Relaxed structures from a DFT study of the reaction Hf-O-H* + LaCp3 → Hf-O-La(C5H5)2* + CpH (next cycle's ligand exchange; following O-H* + HfCl4 → O-HfCl3* + HCl and then O-HfCl3* + H2O → O-HfCl2(OH)* + HCl and then O-HfCl2(OH)* + H2O → O-HfCl(OH)2* + HCl and then O-HfCl(OH)2* + H2O → O-Hf(OH)3* + HCl; the grafted Hf is bonded to one O and one OH of the surface) on α-cristobalite SiO2(101) with 4.9 single silanols per nm²

They can include metastable forms and reference structures, such as a clean host or a free molecule. Learned potentials proposed many of the starting structures, and made any amorphous part.

A slab (C15H33HfLaO67Si32), relaxed in r2SCAN+rVV10 with the first 40 atoms held:
149
Lattice="12.8567 0 0 -2.0524 12.6918 0 0 0 27.5" pbc="T T F"
H 7.08 2.814 6
H 3.353 5.987 6
H -0.375 9.16 6
H 8.755 12.333 6
H 1.73 0.184 6.474
H 10.859 3.357 6.474
H 7.132 6.53 6.474
H 3.405 9.703 6.474
O 5.86 1.102 7.332
O 2.133 4.275 7.332
O 11.262 7.448 7.332
O 7.535 10.621 7.332
Si 6.589 2.542 7.355
Si 2.862 5.715 7.355
Si -0.866 8.888 7.355
Si 8.264 12.061 7.355
Si 2.254 0.294 7.843
O 9.266 0.518 7.774
Si 11.383 3.467 7.843
O 5.539 3.691 7.774
Si 7.656 6.64 7.843
O 1.812 6.864 7.774
Si 3.929 9.813 7.843
O 10.942 10.037 7.774
O 0 2.816 7.898
O 9.129 5.989 7.898
O 5.402 9.162 7.898
O 1.675 12.335 7.898
Si 5.232 0.017 8.345
O 2.383 1.84 8.29
Si 1.505 3.19 8.345
O 11.512 5.013 8.29
Si 10.634 6.363 8.345
O 7.785 8.186 8.29
Si 6.907 9.536 8.345
O 4.058 11.358 8.29
O 7.806 2.577 8.414
O 4.078 5.75 8.414
O 0.351 8.923 8.414
O 9.48 12.096 8.414
Si 9.102 1.72 8.845
Si 10.781 11.24 8.848
O 10.407 2.67 8.865
Si 5.38 4.893 8.85
O 6.678 5.854 8.862
Si 1.65 8.062 8.854
O 2.952 9.021 8.863
O -0.773 12.194 8.863
O 5.233 0.653 9.829
O 1.54 3.814 9.834
O 10.648 7.008 9.824
O 6.933 10.167 9.831
O 8.868 1.131 10.33
O 5.217 4.31 10.345
O 1.472 7.468 10.346
O 10.592 10.664 10.343
Si 4.556 0.45 11.278
O 0.043 2.216 11.271
Si 0.881 3.601 11.292
O 9.214 5.364 11.273
Si 10.001 6.778 11.281
O 5.435 8.544 11.263
Si 6.259 9.933 11.269
O 1.717 11.728 11.285
O 3.584 1.675 11.635
O -0.112 4.839 11.599
O 8.989 7.996 11.618
O 5.259 11.163 11.596
Si 9.417 1.351 11.836
Si 5.705 4.537 11.873
Si 1.936 7.694 11.882
Si 11.071 10.905 11.869
O 10.865 0.678 11.999
O 7.17 3.916 12.134
O -0.331 10.259 12.132
O 9.558 2.913 12.195
O 5.825 6.115 12.213
O 3.409 7.085 12.153
O 2.057 9.269 12.21
O -1.656 12.47 12.233
O 5.751 0.457 12.384
Si 12.38 1.135 12.361
O 2.028 3.598 12.433
Si 8.721 4.284 12.384
O 11.166 6.803 12.399
Si 4.955 7.459 12.373
O 7.394 9.935 12.42
Si 1.217 10.639 12.384
Si 5.039 12.325 12.688
O 8.364 0.601 12.827
Si 3.377 2.786 12.815
O 4.644 3.801 12.831
Si -0.374 5.933 12.769
Si 8.756 9.123 12.757
O 10.001 10.149 12.819
O 0.893 6.937 12.852
O 12.505 1.848 13.806
O 8.941 4.883 13.875
O 5.196 8.097 13.867
O 1.509 11.23 13.852
O 4.714 11.597 14.149
H 9.853 4.924 14.196
O -0.74 5.185 14.162
H 6.1 8.01 14.201
O 8.449 8.457 14.209
O 3.176 2.121 14.263
H -0.318 4.339 14.349
H 5.209 10.794 14.357
H -0.164 1.282 14.578
H 9.113 7.867 14.587
H 11.357 9.156 14.571
H -1.034 11.944 14.633
H 3.928 1.702 14.724
H 1.06 8.744 15.228
H 4.042 9.02 15.335
H 9.519 10.778 15.408
Hf 2.699 11.419 15.378
C -1.149 8.694 15.482
C -1.605 12.171 15.522
O 5.165 0.659 15.604
H 5.983 1.157 15.642
C 0.201 8.512 15.842
O 3.633 9.775 15.772
C 10.054 11.551 15.94
C 0.813 0.433 16.511
H 1.667 1.095 16.458
C 10.909 8.199 16.542
H 9.827 8.22 16.603
O 1.465 11.469 16.962
C 0.243 7.9 17.116
C 9.698 12.096 17.193
C 12.707 0.385 17.536
C -1.083 7.697 17.543
H 1.489 12.298 17.454
H 1.138 7.628 17.657
La -0.799 10.514 17.666
H 8.823 11.836 17.773
H -0.154 0.991 18.43
H 11.467 7.244 18.474
H 1.814 10.842 19.919
H 2.113 0.189 20.031
C 0.745 10.756 20.052
C -0.178 11.828 20.1
H 0.452 8.561 20.222
C 0.03 9.555 20.213
C -1.465 11.283 20.3
C -1.339 9.878 20.36
H 10.472 11.841 20.397
H 10.713 9.175 20.524

A slab (C15H33HfLaO67Si32), relaxed in r2SCAN+rVV10 with the first 40 atoms held:
149
Lattice="12.8567 0 0 -2.0524 12.6918 0 0 0 27.5" pbc="T T F"
H 7.08 2.814 6
H 3.353 5.987 6
H -0.375 9.16 6
H 8.755 12.333 6
H 1.73 0.184 6.474
H 10.859 3.357 6.474
H 7.132 6.53 6.474
H 3.405 9.703 6.474
O 5.86 1.102 7.332
O 2.133 4.275 7.332
O 11.262 7.448 7.332
O 7.535 10.621 7.332
Si 6.589 2.542 7.355
Si 2.862 5.715 7.355
Si -0.866 8.888 7.355
Si 8.264 12.061 7.355
Si 2.254 0.294 7.843
O 9.266 0.518 7.774
Si 11.383 3.467 7.843
O 5.539 3.691 7.774
Si 7.656 6.64 7.843
O 1.812 6.864 7.774
Si 3.929 9.813 7.843
O 10.942 10.037 7.774
O 0 2.816 7.898
O 9.129 5.989 7.898
O 5.402 9.162 7.898
O 1.675 12.335 7.898
Si 5.232 0.017 8.345
O 2.383 1.84 8.29
Si 1.505 3.19 8.345
O 11.512 5.013 8.29
Si 10.634 6.363 8.345
O 7.785 8.186 8.29
Si 6.907 9.536 8.345
O 4.058 11.358 8.29
O 7.806 2.577 8.414
O 4.078 5.75 8.414
O 0.351 8.923 8.414
O 9.48 12.096 8.414
Si 9.106 1.72 8.848
Si 1.655 8.067 8.841
O 10.407 2.674 8.865
Si 5.379 4.892 8.852
O 6.678 5.852 8.863
O 2.952 9.029 8.862
Si 10.778 11.236 8.852
O -0.775 12.19 8.864
O 5.24 0.656 9.83
O 1.492 3.818 9.835
O 10.651 7.005 9.825
O 6.931 10.176 9.826
O 8.91 1.131 10.341
O 5.205 4.314 10.35
O 1.509 7.456 10.322
O 10.567 10.643 10.339
O 9.197 5.347 11.242
Si 4.553 0.451 11.273
O 0.104 2.17 11.328
Si 0.861 3.602 11.309
Si 9.994 6.756 11.275
O 5.469 8.538 11.272
Si 6.278 9.937 11.272
O 1.69 11.746 11.262
O 3.596 1.688 11.634
O 8.972 7.966 11.614
O 5.267 11.155 11.612
O -0.164 4.8 11.662
Si 1.967 7.716 11.849
Si 9.438 1.354 11.857
Si 5.704 4.53 11.876
Si 11.075 10.842 11.865
O 10.884 0.691 12.08
O 7.167 3.898 12.118
O -0.318 10.192 12.06
O 9.564 2.916 12.218
O 5.835 6.105 12.226
O 3.429 7.098 12.168
O 2.104 9.295 12.158
O -1.64 12.404 12.228
Si 1.208 10.63 12.341
O 5.738 0.428 12.392
Si 12.422 1.079 12.405
O 2.048 3.645 12.406
Si 8.714 4.282 12.369
O 11.14 6.759 12.407
Si 4.98 7.458 12.381
O 7.429 9.959 12.405
Si 5.042 12.325 12.692
O 8.363 0.605 12.826
Si 3.369 2.804 12.802
Si -0.358 5.955 12.793
O 0.884 6.986 12.776
Si 8.754 9.091 12.759
O 10.031 10.076 12.838
O 4.655 3.792 12.852
O 8.925 4.916 13.85
O 1.457 11.212 13.82
O 12.517 1.643 13.914
O 5.23 8.096 13.874
O 3.065 2.141 14.236
H 9.803 4.831 14.242
O -0.569 5.287 14.245
H 6.136 8.01 14.209
O 8.369 8.408 14.186
O 4.731 11.597 14.165
H 0.52 1.9 14.265
H 5.274 10.826 14.377
H 8.895 7.668 14.504
H 3.76 1.642 14.714
H -0.03 5.629 14.98
H 2.412 6.87 14.957
H 0.603 8.866 15.048
H 4.111 9.008 15.177
Hf 2.698 11.377 15.307
O 4.992 0.637 15.542
C 1.633 6.996 15.695
O 3.601 9.665 15.671
H 5.665 1.246 15.846
C 0.689 8.049 15.751
H 4.663 6.428 16.292
C 1.377 6.128 16.781
C -0.137 7.839 16.871
H 5.796 8.8 16.868
H 1.924 5.226 17.011
O 1.728 10.964 16.956
H -0.949 8.477 17.19
C 4.72 6.891 17.267
C 0.291 6.655 17.514
C 5.311 8.134 17.568
H 1.233 11.447 17.619
La 2.443 8.522 17.992
H -0.149 6.213 18.396
C 4.232 6.344 18.479
H 3.753 5.383 18.597
C 5.171 8.371 18.952
H -0.169 10.679 19.114
C 4.517 7.253 19.515
H 5.535 9.234 19.49
C 0.588 10.092 19.619
H -0.457 8.159 19.92
H 2.293 11.518 19.877
C 1.875 10.53 20.023
C 0.427 8.764 20.053
H 4.284 7.114 20.559
C 1.613 8.369 20.708
C 2.499 9.47 20.703
H 3.483 9.496 21.146
H 1.79 7.41 21.172

A slab (C15H33HfLaO67Si32), relaxed in r2SCAN+rVV10 with the first 40 atoms held:
149
Lattice="12.8567 0 0 -2.0524 12.6918 0 0 0 27.5" pbc="T T F"
H 7.08 2.814 6
H 3.353 5.987 6
H -0.375 9.16 6
H 8.755 12.333 6
H 1.73 0.184 6.474
H 10.859 3.357 6.474
H 7.132 6.53 6.474
H 3.405 9.703 6.474
O 5.86 1.102 7.332
O 2.133 4.275 7.332
O 11.262 7.448 7.332
O 7.535 10.621 7.332
Si 6.589 2.542 7.355
Si 2.862 5.715 7.355
Si -0.866 8.888 7.355
Si 8.264 12.061 7.355
Si 2.254 0.294 7.843
O 9.266 0.518 7.774
Si 11.383 3.467 7.843
O 5.539 3.691 7.774
Si 7.656 6.64 7.843
O 1.812 6.864 7.774
Si 3.929 9.813 7.843
O 10.942 10.037 7.774
O 0 2.816 7.898
O 9.129 5.989 7.898
O 5.402 9.162 7.898
O 1.675 12.335 7.898
Si 5.232 0.017 8.345
O 2.383 1.84 8.29
Si 1.505 3.19 8.345
O 11.512 5.013 8.29
Si 10.634 6.363 8.345
O 7.785 8.186 8.29
Si 6.907 9.536 8.345
O 4.058 11.358 8.29
O 7.806 2.577 8.414
O 4.078 5.75 8.414
O 0.351 8.923 8.414
O 9.48 12.096 8.414
Si 10.781 11.24 8.845
Si 9.106 1.718 8.852
O 10.406 2.675 8.864
Si 5.377 4.894 8.853
O 6.68 5.848 8.864
Si 1.649 8.064 8.853
O 2.953 9.019 8.865
O -0.774 12.194 8.863
O 5.243 0.673 9.822
O 1.554 3.827 9.821
O 10.615 7 9.829
O 6.948 10.143 9.844
O 8.925 1.121 10.346
O 1.451 7.483 10.348
O 10.577 10.665 10.334
O 5.179 4.334 10.354
O 0.055 2.175 11.212
O 1.762 11.661 11.184
Si 4.565 0.403 11.26
Si 0.866 3.576 11.251
O 9.205 5.361 11.321
Si 9.987 6.779 11.299
O 5.48 8.484 11.266
Si 6.302 9.877 11.293
O -0.146 4.796 11.549
O 5.28 11.093 11.624
O 3.564 1.596 11.66
O 8.997 7.995 11.678
Si 9.424 1.345 11.873
Si 5.674 4.51 11.886
Si 1.932 7.672 11.882
Si 11.093 10.892 11.85
O 10.888 0.722 12.127
O 7.14 3.875 12.088
O 3.41 7.061 12.105
O -0.31 10.227 12.05
O 9.528 2.907 12.231
O -1.606 12.459 12.207
O 5.795 6.07 12.306
O 2.053 9.237 12.269
Si 1.227 10.628 12.325
O 5.756 0.388 12.371
Si 12.437 1.121 12.354
O 2.004 3.57 12.396
Si 8.672 4.271 12.402
O 11.19 6.797 12.377
Si 4.948 7.436 12.385
O 7.417 9.885 12.461
Si -0.382 5.886 12.722
Si 5.045 12.266 12.696
O 8.362 0.557 12.83
Si 3.341 2.747 12.796
O 4.625 3.731 12.831
O 0.906 6.864 12.838
Si 8.808 9.127 12.832
O 10.031 10.178 12.822
O 1.483 11.345 13.738
O -0.199 1.797 13.819
O 8.788 4.835 13.912
O 5.125 8.142 13.858
O -0.774 5.117 14.1
H 0.687 1.728 14.199
O 3.032 2.114 14.246
O 4.692 11.527 14.159
H -0.4 4.242 14.254
H 9.668 5.038 14.251
O 8.621 8.502 14.308
H 5.136 10.678 14.302
H 5.904 7.867 14.357
H -0.551 8.247 14.413
H 3.792 1.768 14.762
H 2.925 7.087 14.902
H 9.41 8.416 14.864
H -0.782 10.775 15.247
Hf 2.62 11.647 15.282
O 5.171 0.863 15.421
C -0.911 8.557 15.383
H 3.689 9.122 15.496
H 5.9 1.457 15.603
H 0.67 5.905 15.659
C -1.027 9.895 15.825
C 2.661 6.829 15.918
O 3.221 9.862 15.894
C 1.478 6.183 16.312
H 11.483 6.636 16.417
C 11.517 7.715 16.438
O 1.331 11.571 16.72
C 3.459 7.024 17.076
H 4.439 7.481 17.115
C -1.508 9.882 17.147
C 11.155 8.533 17.528
La 1.173 8.803 17.452
H 0.97 12.058 17.46
C 1.524 5.993 17.711
H -1.712 10.748 17.761
C 2.762 6.493 18.174
H 0.766 5.513 18.314
H 10.768 8.188 18.476
H 3.11 6.476 19.195
H 2.932 11.314 19.185
C 2.241 10.546 19.506
H 0.261 11.584 19.476
C 0.842 10.686 19.642
H 3.587 8.825 19.892
C 2.589 9.236 19.883
C 0.326 9.461 20.11
C 1.402 8.561 20.254
H -0.709 9.255 20.339
H 1.333 7.545 20.612

A slab (C15H33HfLaO67Si32), relaxed in r2SCAN+rVV10 with the first 40 atoms held:
149
Lattice="12.8567 0 0 -2.0524 12.6918 0 0 0 27.5" pbc="T T F"
H 7.08 2.814 6
H 3.353 5.987 6
H -0.375 9.16 6
H 8.755 12.333 6
H 1.73 0.184 6.474
H 10.859 3.357 6.474
H 7.132 6.53 6.474
H 3.405 9.703 6.474
O 5.86 1.102 7.332
O 2.133 4.275 7.332
O 11.262 7.448 7.332
O 7.535 10.621 7.332
Si 6.589 2.542 7.355
Si 2.862 5.715 7.355
Si -0.866 8.888 7.355
Si 8.264 12.061 7.355
Si 2.254 0.294 7.843
O 9.266 0.518 7.774
Si 11.383 3.467 7.843
O 5.539 3.691 7.774
Si 7.656 6.64 7.843
O 1.812 6.864 7.774
Si 3.929 9.813 7.843
O 10.942 10.037 7.774
O 0 2.816 7.898
O 9.129 5.989 7.898
O 5.402 9.162 7.898
O 1.675 12.335 7.898
Si 5.232 0.017 8.345
O 2.383 1.84 8.29
Si 1.505 3.19 8.345
O 11.512 5.013 8.29
Si 10.634 6.363 8.345
O 7.785 8.186 8.29
Si 6.907 9.536 8.345
O 4.058 11.358 8.29
O 7.806 2.577 8.414
O 4.078 5.75 8.414
O 0.351 8.923 8.414
O 9.48 12.096 8.414
Si 9.103 1.72 8.843
Si 1.651 8.065 8.845
Si 10.781 11.237 8.848
O 10.408 2.671 8.866
Si 5.38 4.893 8.852
O 6.679 5.852 8.863
O 2.952 9.023 8.864
O -0.774 12.193 8.864
O 5.262 0.649 9.833
O 1.492 3.807 9.844
O 10.639 7.022 9.815
O 6.954 10.173 9.825
O 8.879 1.123 10.326
O 5.214 4.317 10.35
O 1.467 7.466 10.33
O 10.607 10.636 10.337
Si 4.602 0.427 11.283
Si 0.906 3.587 11.341
O 9.306 5.334 11.299
Si 10.044 6.773 11.293
O 5.53 8.502 11.271
Si 6.325 9.903 11.275
O 1.765 11.704 11.272
O 0.11 2.181 11.357
O 5.295 11.112 11.614
O 3.632 1.642 11.663
O -0.107 4.785 11.733
O 8.992 7.948 11.663
Si 9.474 1.323 11.817
Si 2.004 7.673 11.84
O 10.916 0.631 11.946
Si 5.754 4.52 11.865
Si -1.732 10.847 11.854
O 3.471 7.037 12.044
O 7.224 3.882 12.057
O -0.266 10.202 12.085
O 9.614 2.877 12.198
O 5.881 6.086 12.245
O 2.152 9.248 12.189
O -1.596 12.406 12.227
Si 1.275 10.596 12.348
O 5.794 0.4 12.401
Si 12.423 1.059 12.388
O 2.118 3.615 12.408
Si 8.766 4.245 12.372
O 11.253 6.844 12.354
Si 5.001 7.429 12.375
O 7.48 9.952 12.401
Si 5.104 12.296 12.675
O 8.426 0.568 12.817
Si 3.433 2.779 12.82
O 4.73 3.754 12.845
Si -0.315 5.972 12.816
O 0.98 6.943 12.84
Si 8.811 9.101 12.788
O 10.091 10.082 12.835
O 1.56 11.179 13.833
O 12.488 1.656 13.878
O 8.907 4.813 13.882
O 5.261 8.029 13.857
H 9.804 4.909 14.229
O 4.809 11.578 14.163
O 3.201 2.124 14.272
O -0.614 5.321 14.266
O 8.636 8.498 14.282
H 7.841 7.975 14.432
H 4.622 8.548 14.381
H -1.04 8.962 14.368
H 5.373 10.828 14.4
H -0.134 1.073 14.615
H -1.012 11.665 14.606
H 3.944 1.694 14.73
H -0.593 5.926 15.02
H 1.506 8.604 15.124
C -0.706 8.471 15.269
Hf 2.821 11.392 15.284
H 9.646 10.425 15.544
O 5.201 0.616 15.595
O 3.858 9.694 15.588
C -1.494 11.843 15.556
H 5.979 1.171 15.667
C 0.631 8.309 15.687
C 10.214 11.189 16.055
H 10.24 7.806 16.182
C 11.319 7.857 16.233
H 3.61 9.11 16.309
H 1.837 0.752 16.436
C 1.001 0.073 16.54
C 0.633 7.595 16.907
O 1.737 11.187 16.954
C -0.708 7.31 17.242
C 9.964 11.688 17.353
H 1.504 7.29 17.471
La -0.525 10.135 17.587
H 1.817 11.869 17.63
C -1.917 12.669 17.645
H 9.147 11.396 17.999
H -1.043 6.767 18.114
H 0.2 0.559 18.553
H 2.175 10.076 19.787
C 1.105 10.092 19.941
H 0.592 7.933 20.02
C 0.275 8.964 20.069
C 0.297 11.249 20.072
H 0.64 12.275 20.059
C -1.049 9.415 20.271
C -1.031 10.827 20.289
H 10.94 8.789 20.425
H 10.973 11.47 20.444

A slab (C10H27HfLaO67Si32), relaxed in r2SCAN+rVV10 with the first 40 atoms held:
138
Lattice="12.8567 0 0 -2.0524 12.6918 0 0 0 27.5" pbc="T T F"
H 7.08 2.814 6
H 3.353 5.987 6
H -0.375 9.16 6
H 8.755 12.333 6
H 1.73 0.184 6.474
H 10.859 3.357 6.474
H 7.132 6.53 6.474
H 3.405 9.703 6.474
O 5.86 1.102 7.332
O 2.133 4.275 7.332
O 11.262 7.448 7.332
O 7.535 10.621 7.332
Si 6.589 2.542 7.355
Si 2.862 5.715 7.355
Si -0.866 8.888 7.355
Si 8.264 12.061 7.355
Si 2.254 0.294 7.843
O 9.266 0.518 7.774
Si 11.383 3.467 7.843
O 5.539 3.691 7.774
Si 7.656 6.64 7.843
O 1.812 6.864 7.774
Si 3.929 9.813 7.843
O 10.942 10.037 7.774
O 0 2.816 7.898
O 9.129 5.989 7.898
O 5.402 9.162 7.898
O 1.675 12.335 7.898
Si 5.232 0.017 8.345
O 2.383 1.84 8.29
Si 1.505 3.19 8.345
O 11.512 5.013 8.29
Si 10.634 6.363 8.345
O 7.785 8.186 8.29
Si 6.907 9.536 8.345
O 4.058 11.358 8.29
O 7.806 2.577 8.414
O 4.078 5.75 8.414
O 0.351 8.923 8.414
O 9.48 12.096 8.414
Si 1.646 8.062 8.846
Si 9.109 1.722 8.854
O 10.408 2.679 8.862
Si 5.377 4.891 8.851
O 6.677 5.851 8.863
O 2.952 9.015 8.866
Si 10.783 11.237 8.858
O -0.774 12.194 8.865
O 5.192 0.668 9.811
O 1.537 3.847 9.815
O 10.7 7.03 9.806
O 6.891 10.155 9.85
O 5.205 4.303 10.347
O 1.414 7.446 10.319
O 8.953 1.173 10.366
O 10.614 10.664 10.364
O 0.169 2.141 11.246
O 9.198 5.363 11.156
Si 10.008 6.762 11.224
Si 4.6 0.479 11.297
Si 0.896 3.588 11.267
O 5.399 8.596 11.338
Si 6.247 9.98 11.324
O 1.813 11.73 11.402
O 8.98 7.967 11.536
O 3.567 1.671 11.647
O -0.171 4.762 11.595
O 5.314 11.228 11.726
Si 1.92 7.646 11.839
Si 9.462 1.421 11.887
Si 5.687 4.537 11.875
Si -1.74 10.851 11.898
O 3.385 6.991 12.031
O 10.928 0.802 12.137
O 7.168 3.945 12.135
O -0.267 10.246 12.137
O 9.583 2.996 12.24
O 5.817 6.119 12.199
O 2.092 9.208 12.186
O 5.854 0.627 12.293
Si 8.712 4.346 12.327
O -1.65 12.408 12.303
Si 12.483 1.128 12.397
O 2.05 3.671 12.39
O 11.14 6.762 12.376
Si 4.9 7.435 12.353
O 7.439 9.908 12.437
Si 1.289 10.595 12.443
Si -0.396 5.891 12.735
Si 8.782 9.056 12.707
Si 3.356 2.798 12.804
O 0.875 6.888 12.819
O 10.053 10.04 12.833
Si 5.057 12.433 12.809
O 8.426 0.685 12.871
O 4.651 3.783 12.855
O -0.135 1.824 13.849
O 8.951 5.11 13.76
O 5.1 7.944 13.887
O 1.596 11.054 13.947
H 8.689 7.247 14.043
H 9.849 5.028 14.117
O 8.505 8.201 14.102
H 0.769 1.785 14.196
O 2.986 2.154 14.23
O -0.768 5.183 14.154
H -0.381 4.319 14.336
H 4.472 8.586 14.322
O 4.686 11.892 14.253
H 3.632 1.605 14.748
H 4.915 10.388 14.896
H 7.485 11.916 14.899
H 6.596 5.357 15.156
Hf 2.939 11.41 15.332
H 5.557 1.285 15.49
O 4.365 9.789 15.456
H 9.639 10.418 15.488
O 4.797 0.701 15.565
C 7.647 11.36 15.812
La 6.671 8.7 15.936
C 6.564 5.89 16.096
C 8.781 10.577 16.126
H 4.387 6.207 16.415
H 8.719 6.052 16.644
C 5.403 6.336 16.76
C 7.684 6.266 16.873
C 6.784 11.332 16.931
O 2.12 10.853 16.974
H 5.845 11.86 17.019
C 8.611 10.052 17.423
C 5.802 6.992 17.946
H 9.313 9.423 17.95
H 2.037 10.524 17.863
C 7.372 10.52 17.924
C 7.213 6.945 18.018
H 5.143 7.435 18.681
H 7.821 7.344 18.817
H 6.964 10.313 18.903

A slab (C10H27HfLaO67Si32), relaxed in r2SCAN+rVV10 with the first 40 atoms held:
138
Lattice="12.8567 0 0 -2.0524 12.6918 0 0 0 27.5" pbc="T T F"
H 7.08 2.814 6
H 3.353 5.987 6
H -0.375 9.16 6
H 8.755 12.333 6
H 1.73 0.184 6.474
H 10.859 3.357 6.474
H 7.132 6.53 6.474
H 3.405 9.703 6.474
O 5.86 1.102 7.332
O 2.133 4.275 7.332
O 11.262 7.448 7.332
O 7.535 10.621 7.332
Si 6.589 2.542 7.355
Si 2.862 5.715 7.355
Si -0.866 8.888 7.355
Si 8.264 12.061 7.355
Si 2.254 0.294 7.843
O 9.266 0.518 7.774
Si 11.383 3.467 7.843
O 5.539 3.691 7.774
Si 7.656 6.64 7.843
O 1.812 6.864 7.774
Si 3.929 9.813 7.843
O 10.942 10.037 7.774
O 0 2.816 7.898
O 9.129 5.989 7.898
O 5.402 9.162 7.898
O 1.675 12.335 7.898
Si 5.232 0.017 8.345
O 2.383 1.84 8.29
Si 1.505 3.19 8.345
O 11.512 5.013 8.29
Si 10.634 6.363 8.345
O 7.785 8.186 8.29
Si 6.907 9.536 8.345
O 4.058 11.358 8.29
O 7.806 2.577 8.414
O 4.078 5.75 8.414
O 0.351 8.923 8.414
O 9.48 12.096 8.414
Si 1.646 8.062 8.845
Si 9.109 1.722 8.854
O 10.408 2.679 8.862
Si 5.377 4.891 8.852
O 6.677 5.852 8.863
O 2.952 9.015 8.866
Si 10.783 11.237 8.857
O -0.774 12.195 8.865
O 5.19 0.667 9.812
O 1.537 3.849 9.814
O 10.699 7.03 9.806
O 6.892 10.155 9.85
O 5.206 4.303 10.347
O 1.414 7.447 10.319
O 8.954 1.172 10.366
O 10.615 10.664 10.363
O 0.17 2.143 11.245
O 9.196 5.365 11.158
Si 10.007 6.763 11.225
Si 4.6 0.482 11.299
Si 0.895 3.591 11.266
O 5.399 8.598 11.34
Si 6.247 9.981 11.324
O 1.814 11.732 11.41
O 8.98 7.969 11.539
O 3.568 1.674 11.648
O -0.173 4.764 11.594
O 5.314 11.23 11.724
Si 1.921 7.646 11.839
Si 9.465 1.422 11.886
Si 5.688 4.537 11.875
Si -1.739 10.853 11.897
O 3.386 6.992 12.029
O 10.93 0.804 12.138
O 7.168 3.944 12.137
O -0.267 10.246 12.137
O 9.584 2.997 12.238
O 5.819 6.12 12.196
O 2.093 9.208 12.187
O 5.857 0.631 12.292
Si 8.712 4.346 12.328
O -1.647 12.41 12.3
Si 12.486 1.129 12.396
O 2.05 3.676 12.388
O 11.14 6.764 12.376
Si 4.901 7.435 12.353
O 7.439 9.912 12.437
Si 1.289 10.594 12.447
Si -0.396 5.893 12.734
Si 8.783 9.06 12.708
Si 3.355 2.802 12.803
O 0.876 6.889 12.819
O 10.054 10.044 12.833
Si 5.059 12.436 12.807
O 8.429 0.685 12.871
O 4.65 3.785 12.855
O -0.13 1.824 13.848
O 8.953 5.108 13.762
O 5.1 7.94 13.888
H 8.693 7.255 14.049
O 1.591 11.047 13.955
H 9.852 5.026 14.117
O 8.507 8.21 14.105
H 0.776 1.789 14.192
O 2.981 2.16 14.229
O -0.767 5.185 14.154
H -0.377 4.322 14.337
H 4.473 8.584 14.323
O 4.689 11.894 14.251
H 3.628 1.609 14.746
H 4.913 10.384 14.885
H 7.436 11.942 14.929
H 6.601 5.366 15.148
Hf 2.943 11.417 15.328
H 5.558 1.288 15.448
O 4.363 9.787 15.446
O 4.797 0.709 15.545
H 9.613 10.461 15.474
C 7.615 11.377 15.833
La 6.67 8.706 15.937
C 6.572 5.896 16.09
C 8.761 10.603 16.124
H 4.396 6.206 16.422
H 8.73 6.061 16.626
C 5.414 6.337 16.762
C 7.696 6.272 16.862
O 2.155 10.875 16.992
C 6.766 11.326 16.962
H 5.821 11.841 17.067
C 8.612 10.061 17.418
C 5.818 6.99 17.949
H 9.328 9.434 17.929
H 2.16 10.543 17.885
C 7.375 10.51 17.938
C 7.23 6.946 18.012
H 5.163 7.428 18.689
H 7.842 7.344 18.809
H 6.979 10.287 18.919
